Relaxed structures: FeSi

In FeSi, every Fe atom was replaced by Mn or Cu. Each began in the structure of FeSi, and the atoms and the lattice relaxed within its symmetry.

FeSi (Pm-3m), relaxed in MS-PBEl (VASP):
{"group": "Pm-3m", "cell": {"a": 2.735}, "sites": [["Fe", "1a", 0, 0, 0], ["Si", "1b", 0.5, 0.5, 0.5]]}

FeSi (Pm-3m), relaxed in rSCAN (GPAW):
{"group": "Pm-3m", "cell": {"a": 2.739}, "sites": [["Fe", "1a", 0, 0, 0], ["Si", "1b", 0.5, 0.5, 0.5]]}

FeSi (Pm-3m), relaxed in optB88-vdW (SIESTA):
{"group": "Pm-3m", "cell": {"a": 2.777}, "sites": [["Fe", "1a", 0, 0, 0], ["Si", "1b", 0.5, 0.5, 0.5]]}

MnSi (Pm-3m), relaxed in MS-PBEl (VASP):
{"group": "Pm-3m", "cell": {"a": 2.769}, "sites": [["Mn", "1a", 0, 0, 0], ["Si", "1b", 0.5, 0.5, 0.5]]}

MnSi (Pm-3m), relaxed in rSCAN (GPAW):
{"group": "Pm-3m", "cell": {"a": 2.776}, "sites": [["Mn", "1a", 0, 0, 0], ["Si", "1b", 0.5, 0.5, 0.5]]}

CuSi (Pm-3m), unstable to distortion according to a learned potential, relaxed in r2SCAN (VASP):
{"group": "Pm-3m", "cell": {"a": 2.976}, "sites": [["Cu", "1a", 0, 0, 0], ["Si", "1b", 0.5, 0.5, 0.5]]}

CuSi (Pm-3m), unstable to distortion according to a learned potential, relaxed in PBEsol (VASP):
{"group": "Pm-3m", "cell": {"a": 2.969}, "sites": [["Cu", "1a", 0, 0, 0], ["Si", "1b", 0.5, 0.5, 0.5]]}

CuSi (Pm-3m), unstable to distortion according to a learned potential, relaxed in LDA (Quantum ESPRESSO):
{"group": "Pm-3m", "cell": {"a": 2.94}, "sites": [["Cu", "1a", 0, 0, 0], ["Si", "1b", 0.5, 0.5, 0.5]]}

CuSi (Pm-3m), unstable to distortion according to a learned potential, relaxed in rSCAN (GPAW):
{"group": "Pm-3m", "cell": {"a": 2.986}, "sites": [["Cu", "1a", 0, 0, 0], ["Si", "1b", 0.5, 0.5, 0.5]]}
